Relaxed structures: amorphous Nb56Ta29La15 oxide

A learned potential made each cell by melting and quenching, and DFT then relaxed it at 0 K.

A cell of the glass, with its volume free (La4Nb17O71Ta9), relaxed in r2SCAN+rVV10:
101
Lattice="11.2806 0 0 0 11.2806 0 0 0 11.2806" pbc="T T T"
Ta 1.067 6.089 0.081
O 4.415 5.181 0.249
Nb 6.262 4.581 0.465
O 10.588 5.513 0.544
O 0.576 7.892 0.488
O 5.229 0.454 0.645
Nb 3.263 3.438 0.607
O 2.129 1.791 0.791
O 10.771 1.125 1.194
O 9.845 9.638 1.25
O 1.554 10.302 1.196
O 7.442 8.151 1.291
O 7.932 0.346 1.425
Nb 6.467 1.537 1.515
O 2.358 6.098 1.493
O 5.075 3.231 1.676
O 4.578 7.395 1.696
O 6.604 5.707 1.898
Nb 0.494 9.008 1.999
Nb 9.654 0.183 2.325
Nb 1.643 0.671 2.304
O 7.702 3.181 2.325
La 9.011 5.435 2.453
O 2.784 3.428 2.648
Ta 6.192 7.858 2.799
O 10.276 7.611 2.948
O 1.838 8.159 3.005
O 11.213 4.375 3.127
O 6.056 9.63 3.109
O 0.077 10.704 3.137
O 3.157 0.279 3.155
Ta 3.166 6.726 3.224
O 5.899 1.594 3.362
O 4.512 5.201 3.442
O 9.342 1.505 3.603
O 0.892 1.831 3.669
Nb 4.699 3.423 3.745
O 7.702 7.25 3.824
O 8.8 10.1 3.787
Nb 1.372 3.799 3.991
O 4.521 7.731 4.063
Nb 7.802 2.805 4.263
O 2.118 5.608 4.336
Nb 9.273 8.434 4.304
O 8.878 4.189 4.548
La 4.549 10.352 4.783
O 6.182 3.643 4.892
O 3.432 3.05 5.122
O 10.888 8.975 5.187
O 2.414 9.392 5.407
La 10.692 1.424 5.681
O 8.222 1.611 5.797
O 0.98 3.203 5.846
O 8.874 7.625 6.062
O 5.54 8.673 6.156
O 5.878 0.357 6.333
Nb 1.007 9.064 6.437
O 2.896 0.8 6.763
O 0.996 7.138 6.879
O 0.337 10.923 6.935
Ta 2.69 2.736 6.99
Nb 7.286 0.782 7.317
O 8.311 10.473 7.55
O 2.235 4.578 7.737
O 3.701 6.955 7.729
O 4.377 2.971 7.829
Ta 5.293 8.079 7.826
Nb 8.944 7.662 7.873
O 9.81 1.269 8.023
O 7.189 2.673 7.978
O 10.429 8.876 8.04
O 2.062 9.422 8.139
O 9.196 5.85 8.234
Ta 1.979 6.304 8.21
O 7.146 7.841 8.205
O 1.551 2.06 8.406
Nb 2.106 11.274 8.415
Nb 10.094 10.803 8.549
O 4.89 9.699 8.564
Nb 5.773 2.861 9.149
O 6.09 0.776 9.158
O 0.315 6.011 9.486
O 0.5 11.231 9.555
O 3.38 0.228 9.701
O 6.072 4.585 9.713
O 9.9 3.629 9.816
O 5.409 7.209 9.911
Ta 9.589 5.378 10.062
O 2.531 6.806 10.117
O 9.077 7.674 10.198
O 9.224 10.569 10.161
Ta 5.135 10.688 10.265
La 0.244 2.158 10.44
O 4.126 2.694 10.498
O 6.777 9.784 10.611
O 1.698 4.197 11.051
Nb 4.128 7.365 11.105
O 4.043 9.228 11.067
O 6.729 2.665 11.183
O 8.094 5.191 11.21
Ta 8.451 9.082 11.254

A cell of the glass, with its volume free (La5Nb17O70Ta8), relaxed in r2SCAN+rVV10:
100
Lattice="11.4318 0 0 0 11.4318 0 0 0 11.4318" pbc="T T T"
O 10.862 6.925 0.149
O 6.636 10.391 0.164
O 6.793 4.092 0.663
O 3.772 3.463 0.776
Ta 7.401 2.155 0.999
O 4.065 0.187 1.081
Ta 1.477 3.155 1.166
Ta 5.115 4.84 1.235
Nb 10.892 8.704 1.266
O 9.114 9.816 1.348
La 8.624 5.844 1.383
O 0.494 10.175 1.504
O 4.52 9.104 1.648
O 11.303 2.571 1.919
O 1.733 4.827 1.931
Nb 5.817 10.566 1.919
O 8.671 3.236 1.98
O 3.963 6.249 1.958
O 6.39 6.365 2.025
O 1.236 7.761 1.98
O 6.925 0.837 2.222
O 2.102 1.736 2.498
O 9.96 7.695 2.592
La 2.542 10.059 2.603
O 6.666 9.209 2.826
O 5.303 3.976 2.937
O 10.294 5.102 2.866
Nb 2.202 6.482 2.95
Nb 5.267 7.68 2.913
Nb 9.894 3.318 3.468
O 4.732 11.181 3.452
O 3.311 7.935 3.627
Nb 0.701 1.487 3.814
O 10.172 1.334 3.881
O 8.388 6.205 4.101
O 0.817 6.203 4.219
O 0.991 11.04 4.177
O 0.277 3.39 4.293
Ta 10.357 6.61 4.284
O 3.23 5.091 4.355
O 5.696 7.533 4.644
Nb 4.616 3.93 4.718
O 3.731 2.304 4.796
O 6.303 1.94 4.861
O 8.72 3.392 4.865
Nb 4.979 0.685 5.111
O 10.575 8.305 5.16
O 6.211 4.74 5.505
O 3.243 10.895 5.573
La 8.34 0.86 5.651
O 1.261 1.6 5.67
Nb 7.956 5.358 5.778
O 10.16 5.527 5.814
O 6.244 10.94 5.829
La 1.252 4.326 6.167
Nb 1.536 11.099 6.194
O 8.511 9.84 6.361
O 10.835 11.151 6.475
O 1.668 6.547 6.625
La 6.278 8.706 6.644
Ta 10.258 9.376 6.668
O 3.881 4.163 6.79
O 7.79 6.862 6.762
O 1.172 9.28 6.908
O 4.697 1.284 7.08
O 3.969 8.348 7.271
O 8.359 4.214 7.418
Nb 2.332 7.78 7.724
O 2.069 0.367 7.905
O 8.542 1.4 7.9
O 11.15 3.646 8.024
Nb 3.478 1.531 8.35
O 10.173 8.516 8.334
O 2.053 2.992 8.378
O 5.945 5.487 8.42
Ta 4.246 4.722 8.507
Nb 9.443 4.533 8.817
O 3.07 6.083 8.82
O 10.703 5.978 8.908
O 6.393 8.192 9.032
Ta 9.272 0.988 9.508
O 11.174 0.977 9.478
Nb 0.528 2.74 9.503
O 4.284 3.079 9.51
O 1.393 8.062 9.484
O 8.655 10.633 9.594
O 4.07 0.48 9.772
Nb 11.077 7.599 9.79
O 9.661 3.018 9.927
Nb 6.626 6.628 9.868
O 8.252 5.501 9.999
O 10.359 9.152 10.811
O 2.046 1.911 11.026
O 0.568 3.901 10.965
O 5.24 5.992 10.965
O 7.827 7.713 11.234
Nb 8.275 9.567 11.184
O 8.531 1.22 11.301
Ta 4.019 1.594 11.335
O 5.879 1.884 11.323

A cell of the glass, with its volume free (La4Nb17O71Ta9), relaxed in r2SCAN+rVV10:
101
Lattice="11.3558 0 0 0 11.3558 0 0 0 11.3558" pbc="T T T"
O 10.394 4.103 0.237
O 8.409 11.321 0.324
O 1.351 8.124 0.424
Nb 0.706 4.394 0.543
O 1.451 10.652 0.492
O 1.576 2.552 0.597
O 6.901 9.088 0.593
Nb 7.188 1.586 0.819
O 4.077 10.437 1.1
O 9.767 8.482 1.183
Ta 7.582 5.104 1.381
Ta 2.605 9.198 1.393
O 0.216 6.049 1.52
O 5.324 1.755 1.712
Nb 3.356 2.19 1.733
O 7.715 3.265 1.664
O 5.957 5.686 1.894
O 3.513 3.874 2.158
O 8.836 6.077 2.301
O 10.15 1.429 2.358
O 7.394 0.919 2.612
Nb 10.509 7.136 2.573
O 3.212 7.852 2.624
O 1.899 1.114 2.675
O 0.793 3.721 2.684
O 1.963 9.948 3.093
Nb 0.151 1.901 3.285
O 0.563 7.955 3.542
Nb 5.954 1.688 3.645
O 3.956 1.543 3.688
La 4.649 5.616 3.825
O 4.378 10.386 3.84
O 6.13 3.415 3.985
O 9.446 8.09 3.965
O 10.743 5.68 4.053
Nb 2.728 0.066 4.244
O 2.206 6.032 4.264
O 6.338 7.395 4.266
Ta 0.9 4.698 4.437
Nb 2.263 8.221 4.379
O 7.27 9.585 4.645
O 0.622 0.486 4.719
Nb 5.501 9.211 4.817
O 11.072 2.965 4.867
O 4.046 7.8 5.038
Ta 8.075 7.664 5.074
O 5.968 0.503 5.185
O 2.445 3.502 5.157
O 2.411 9.862 5.485
O 8.338 5.929 5.652
O 2.761 0.915 6.084
O 5.317 5.53 6.129
La 9.343 3.98 6.216
O 7.76 2.236 6.284
O 0.456 5.039 6.449
O 1.696 7.584 6.359
O 4.951 2.552 6.54
Nb 0.534 0.959 6.644
O 5.461 9.5 6.683
Ta 3.162 2.882 6.785
O 8.254 8.486 6.836
Nb 6.449 1.165 6.894
O 10.234 1.585 7.102
O 3.104 4.821 7.384
Nb 1.622 6.14 7.462
O 1.463 2.3 7.722
La 3.277 10.052 7.746
O 0.607 10.867 7.709
Nb 4.989 5.923 7.823
O 7.48 11.046 7.772
O 6.172 7.352 8.096
Nb 7.018 9.112 8.078
O 4.911 0.478 8.202
O 8.828 3.778 8.509
O 3.414 6.981 8.618
O 6.663 2.149 8.703
O 5.905 4.675 8.844
O 3.587 2.728 8.892
La 9.297 0.941 9.148
O 0.872 6.642 9.08
O 2.492 0.273 9.437
O 1.823 9.107 9.39
O 5.311 9.495 9.358
O 8.084 9.002 9.632
Ta 5.017 1.637 9.723
Nb 7.451 3.828 9.694
O 0.222 1.178 9.946
O 1.114 3.903 9.903
Ta 1.899 2.231 9.982
Ta 0.91 10.625 10.101
O 10.34 10.177 10.217
Ta 2.311 7.255 10.337
O 8.366 2.317 10.714
O 5.926 0.269 10.894
O 6.016 2.898 10.929
O 7.742 5.317 10.867
O 3.62 1.798 11.141
O 2.292 5.67 11.235
Nb 5.332 9.69 11.197
O 3.849 8.268 11.254
Nb 8.835 9.548 11.353

A cell of the glass, with its volume free (La5Nb16O70Ta9), relaxed in r2SCAN+rVV10:
100
Lattice="11.4806 0 0 0 11.4806 0 0 0 11.4806" pbc="T T T"
O 3.385 7.892 0.042
Nb 7.221 5.786 0.231
O 6.09 9.985 0.22
O 5.775 6.934 0.335
O 7.836 1.257 0.394
O 3.461 10.643 0.542
Nb 7.972 10.689 0.455
O 0.614 3.76 0.594
O 9.92 11.337 0.555
O 0.688 9.349 0.79
Ta 4.78 3.132 0.999
O 6.221 4.419 1.244
O 8.632 9.059 1.158
Nb 0.097 11.19 1.183
O 9.586 3.015 1.367
O 8.274 6.454 1.57
O 0.477 1.4 1.991
O 5.529 1.791 2.021
Nb 11.378 3.216 2.14
O 7.352 11.178 2.27
O 3.387 3.414 2.377
La 5.037 10.72 2.506
Ta 7.995 8.058 2.721
La 7.876 1.932 2.895
O 0.064 5.097 2.886
O 6.297 8.575 2.879
O 11.12 10.46 2.92
O 3.321 0.684 3.587
O 10.085 2.637 3.882
O 1.748 7.489 3.891
Ta 3.059 2.427 3.964
O 1.134 2.923 3.98
O 8.965 9.162 4.015
O 8.249 6.777 4.213
Ta 0.641 5.908 4.446
O 7.45 3.711 4.513
O 3.853 9.535 4.494
O 8.917 0.243 4.656
Nb 10.639 10.61 4.706
O 4.697 2.93 4.835
O 6.031 11.046 4.816
O 10.886 7.148 5.203
Ta 2.268 8.749 5.171
O 0.152 0.634 5.318
O 2.248 5.326 5.257
O 0.59 9.511 5.273
Nb 11.164 2.736 5.407
Nb 7.738 10.431 5.494
O 11.258 4.565 5.628
Nb 9.083 7.592 5.698
O 2.611 2.187 6.058
O 7.38 8.61 6.065
Nb 4.514 10.705 6.107
Nb 7.899 3.897 6.224
O 9.694 9.697 6.171
O 9.28 2.668 6.442
O 2.563 10.672 6.422
O 8.778 5.683 6.451
O 2.605 7.633 6.615
Nb 4.34 2.723 6.724
O 4.467 4.803 6.762
O 4.788 0.869 6.927
O 6.43 2.901 7.04
Ta 2.914 5.716 7.084
O 5.208 9.558 7.23
O 7.677 11.107 7.187
Nb 1.327 0.564 7.267
O 0.108 2.093 7.269
O 1.734 4.524 7.787
O 9.156 7.668 7.782
O 0.101 11.025 8.045
La 9.542 0.84 8.226
O 7.552 4.673 8.211
O 4.478 3.022 8.636
Nb 8.93 5.952 8.645
La 7.262 9.012 8.581
O 2.35 1.094 8.765
O 3.261 6.276 9.002
O 10.474 5.17 9.098
Ta 6.276 3.393 9.153
O 7.827 2.176 9.302
O 5.211 8.2 9.61
O 2.441 9.676 9.748
O 4.552 11.176 9.713
O 5.828 5.19 9.924
La 1.151 4.738 10.002
O 7.996 6.863 10.047
O 8.21 10.578 10.022
O 10.345 2.045 10.104
O 0.815 7.019 10.329
Nb 2.888 0.53 10.544
Nb 4.383 6.272 10.538
Nb 4.543 9.595 10.667
O 5.793 2.729 10.841
O 8.26 4.365 10.756
Ta 8.863 2.575 11.01
Ta 1.678 8.494 10.951
O 1.124 0.268 11.11
O 3.386 2.031 11.439
O 3.61 4.879 11.437

A cell of the glass, with its volume free (La4Nb17O71Ta9), relaxed in r2SCAN+rVV10:
101
Lattice="11.2164 0 0 0 11.2164 0 0 0 11.2164" pbc="T T T"
O 3.017 0.58 0.139
O 1.181 6.49 0.346
Ta 10.5 1.322 0.397
O 7.17 4.887 0.371
O 5.904 7.833 0.424
La 2.944 2.941 0.741
Nb 5.732 5.958 0.883
O 10.094 4.74 0.972
O 0.852 1.861 1.109
O 8.914 2.52 1.097
Ta 0.852 8.461 1.072
O 2.716 8.73 1.378
O 4.797 10.181 1.504
O 10.484 7.357 1.644
O 9.544 0.283 1.808
Nb 0.048 5.712 1.963
O 6.692 0.457 2.052
O 1.844 4.692 2.218
O 4.636 4.847 2.155
O 0.209 9.789 2.242
Nb 8.042 1.582 2.525
O 4.246 1.915 2.477
O 6.601 6.21 2.738
O 6.928 3.111 2.856
Ta 4.948 0.335 2.968
O 1.543 7.095 3.034
Ta 3.303 8.999 3.157
O 8.41 9.411 3.213
O 4.147 7.219 3.273
O 2.92 10.997 3.338
Nb 3.06 5.623 3.38
Ta 9.98 10.301 3.487
Nb 6.198 4.62 3.774
O 0.174 0.657 3.917
O 10.899 5.615 3.889
O 4.961 9.599 3.903
O 8.854 0.948 4.054
O 8.29 4.948 4.059
La 6.748 8.117 4.206
O 10.712 8.474 4.296
O 4.302 4.448 4.464
O 5.853 0.817 4.625
O 2.241 2.657 4.674
O 2.255 8.702 4.732
Ta 1.846 0.859 4.759
O 10.272 2.999 5.024
Nb 0.646 7.3 4.978
O 2.212 5.654 5.094
Ta 9.658 4.742 5.202
O 6.581 3.444 5.421
O 6.304 5.931 5.385
O 9.914 10.539 5.501
Nb 10.074 1.182 5.815
O 3.055 10.975 5.889
Nb 3.219 3.737 6.132
O 10.519 6.301 6.216
O 7.09 9.161 6.187
O 0.756 0.79 6.333
Nb 6.349 1.649 6.262
O 8.186 1.484 6.354
O 4.302 2.326 6.353
O 0.96 8.244 6.686
Nb 2.628 9.341 6.688
O 8.573 4.87 6.829
Nb 6.349 4.824 6.998
O 4.149 8.461 7.058
O 4.433 4.959 7.175
O 1.834 3.442 7.325
O 10.366 2.158 7.584
O 6.254 0.285 7.678
O 6.246 2.977 7.888
O 8.759 7.956 7.918
Nb 7.3 9.834 7.852
Nb 9.504 6.313 8.058
O 8.863 10.664 8.193
O 6.672 6.041 8.302
O 1.974 10.066 8.324
O 11.136 4.836 8.427
Nb 0.421 2.938 8.639
La 10.831 9.546 8.632
O 2.426 6.633 8.773
O 4.186 1.076 8.873
La 4.685 7.118 8.934
O 10.867 7.142 9.148
O 1.469 1.482 9.266
O 6.448 8.941 9.319
Nb 2.823 0.169 9.634
Nb 5.984 1.822 9.569
O 8.891 5.306 9.587
Nb 1.126 5.863 9.704
O 7.69 2.617 10
O 1.649 4.1 10.127
O 3.97 9.553 10.057
O 10.623 0.051 10.343
O 10.351 2.874 10.266
O 6.306 0.135 10.524
O 0.745 9.121 10.636
O 5.059 2.781 10.721
O 4.444 5.673 10.85
Ta 8.712 3.954 10.852
Ta 5.512 9.69 11.019

A cell of the glass, with its volume free (La5Nb17O70Ta8), relaxed in r2SCAN+rVV10:
100
Lattice="11.3007 0 0 0 11.3007 0 0 0 11.3007" pbc="T T T"
O 5.413 4.079 0.055
O 4.051 8.788 0.272
O 1.2 8.899 0.328
Nb 8.768 8.107 0.572
O 2.226 3.561 0.711
Ta 5.898 5.92 0.695
O 10.505 0.996 0.816
O 6.574 7.783 0.812
O 6.802 1.846 0.919
O 1.806 1.063 1.062
Nb 2.696 7.682 1.127
O 9.664 9.519 1.174
O 1.307 6.229 1.256
O 4.169 6.329 1.332
O 5.819 10.714 1.277
O 9.537 4.69 1.51
O 4.136 2.277 1.924
Nb 0.3 4.826 1.862
O 0.251 2.818 2.047
La 0.308 10.537 1.97
La 8.948 2.198 2.083
O 6.89 5.321 2.247
Nb 5.592 0.99 2.299
O 8.752 7.274 2.258
Ta 2.247 2.458 2.463
O 2.64 8.507 2.655
O 1.904 4.209 3.165
Ta 8.59 5.62 3.211
O 7.01 1.488 3.343
O 10.794 5.552 3.398
O 0.032 8.744 3.5
O 9.827 0.419 3.605
O 1.828 1.247 3.804
O 4.91 0.266 3.915
O 8.799 3.762 4.002
O 8.124 6.432 4.753
O 3.226 6.409 4.963
O 5.217 8.622 5.108
O 7.597 10.69 5.071
La 1.291 5.16 5.235
Nb 6.182 0.766 5.345
Nb 0.165 8.88 5.253
Nb 9.46 0.147 5.374
O 5.531 2.597 5.523
O 0.274 10.932 5.503
O 2.058 9.03 5.598
O 8.088 1.627 5.728
Nb 3.627 7.995 5.708
O 9.653 9.463 5.691
Nb 1.599 1.055 5.784
La 7.436 8.403 5.838
O 10.591 1.91 5.936
Nb 8.832 3.466 5.987
O 11.278 7.119 5.953
O 3.09 0.19 6.13
O 1.978 3.053 6.082
O 10.262 4.764 6.267
O 7.305 4.302 6.467
O 5.648 0.247 6.97
Nb 5.531 3.595 7.17
O 4.801 5.218 7.353
O 8.724 7.2 7.427
Ta 10.238 6.294 7.535
O 2.18 5.268 7.621
O 3.88 7.745 7.585
O 9.67 0.118 7.659
O 1.301 1.253 7.698
O 3.957 2.535 7.783
O 9.06 2.85 7.862
O 7.696 9.587 7.917
Ta 10.633 1.86 7.997
Ta 2.184 3.409 8.09
O 0.317 3.511 8.347
La 3.685 0.192 8.497
O 0.178 7.311 8.549
O 6.413 3.155 8.789
Nb 3.658 6.342 8.895
O 1.844 9.839 8.896
O 9.701 5.166 8.98
Nb 8.723 10.384 9.074
O 3.375 4.39 9.584
O 5.276 10.153 9.612
O 7.74 0.664 9.747
Nb 0.815 8.659 9.738
O 10.346 9.508 9.665
O 10.92 1.34 9.792
O 2.2 2.208 9.897
O 2.392 7.198 9.977
O 5.071 6.466 10.056
Nb 6.936 2.208 10.341
O 4.831 1.658 10.41
O 7.743 9.326 10.597
O 8.478 3.206 10.799
Ta 9.313 5.016 10.782
O 7.615 5.77 10.917
Nb 3.8 3.142 10.97
O 10.019 6.884 11.123
O 11.151 3.996 11.15
Nb 5.747 9.433 11.184
Ta 0.538 2.15 11.257
